Relaxed structures: In0.125Ga0.875As/In0.5625Ga0.4375P on GaAs(001)

Each layer is strained to the substrate's lattice, and an alloy is one quasirandom cell.

A superlattice of the two layers (As24Ga31In17P24), relaxed in r2SCAN:
96
Lattice="7.9917 0 0 0 7.9917 0 0 0 34.4356" pbc="T T T"
Ga 0.004 4.038 0.691
Ga 3.99 4.028 0.724
In 0.011 7.96 0.657
Ga 3.989 7.953 0.727
As 6.002 4.112 2.095
As 2.073 0.002 2.231
As 1.989 3.999 2.158
As 5.92 7.878 2.168
Ga 2.01 2.015 3.619
In 5.988 2.017 3.603
Ga 2.007 5.98 3.616
Ga 5.984 5.977 3.645
As 0.006 5.991 5.046
As 0.089 1.997 5.115
As 3.911 2.004 5.128
As 3.988 5.979 5.06
Ga 0.018 4.007 6.494
Ga 3.982 4.005 6.493
Ga 0.016 7.976 6.494
Ga 3.98 7.974 6.495
As 2.01 4.006 7.91
As 5.985 3.994 7.886
As 1.998 7.978 7.927
As 5.995 7.989 7.903
Ga 2.01 2.007 9.318
Ga 5.983 2.007 9.318
Ga 2.008 5.981 9.321
Ga 5.982 5.981 9.318
As 0.004 2.071 10.705
As 0.011 5.92 10.692
As 3.982 5.994 10.749
As 3.994 1.991 10.764
Ga 0.024 4.005 12.179
Ga 3.982 4.002 12.171
In 0.028 7.983 12.247
Ga 3.977 7.978 12.185
As 5.993 4.062 13.546
As 2.011 3.991 13.641
As 5.874 7.908 13.672
As 2.128 0.009 13.77
Ga 2.055 2.037 15.145
In 5.952 2.028 15.146
Ga 5.949 5.947 15.079
Ga 2.045 5.96 15.118
As 7.973 6.004 16.427
As 0.104 1.976 16.571
As 4.018 5.887 16.579
As 3.906 2.104 16.723
In 7.986 4.037 18.103
Ga 3.995 4.043 18.174
In 3.998 7.948 18.173
In 7.986 7.938 18.163
P 2.075 4.11 19.532
P 5.914 4.002 19.572
P 5.995 0.003 19.731
P 1.993 7.878 19.692
In 2.006 2.052 21.005
Ga 5.979 2.057 20.977
Ga 2.009 5.936 21.004
Ga 5.981 5.944 20.965
P 4.007 5.899 22.302
P 7.979 5.888 22.284
P 4.112 2.1 22.407
P 7.872 2.107 22.389
Ga 4.035 4.036 23.753
Ga 7.95 4.034 23.75
In 4.035 7.96 23.764
In 7.944 7.959 23.765
P 1.998 4.004 25.008
P 5.992 4.104 25.132
P 2.003 0.01 25.219
P 5.979 7.889 25.343
In 2.018 2.072 26.649
In 2.015 5.938 26.646
Ga 5.983 5.936 26.642
In 5.98 2.06 26.652
P 7.882 5.961 28.022
P 0.002 2.014 28.145
P 4.112 5.883 28.092
P 4.002 2.113 28.216
Ga 4.043 4.037 29.571
In 7.948 4.028 29.628
In 7.94 7.946 29.584
In 4.04 7.958 29.567
P 2.122 4.105 30.935
P 2.001 7.879 31.04
P 5.868 4 31.083
P 5.982 0.004 31.189
In 2.038 2.031 32.384
Ga 2.042 5.955 32.38
Ga 5.948 5.964 32.439
Ga 5.941 2.036 32.453
P 0.025 5.879 33.651
P 7.905 2.119 33.762
P 3.967 5.99 33.793
P 4.07 1.995 33.904
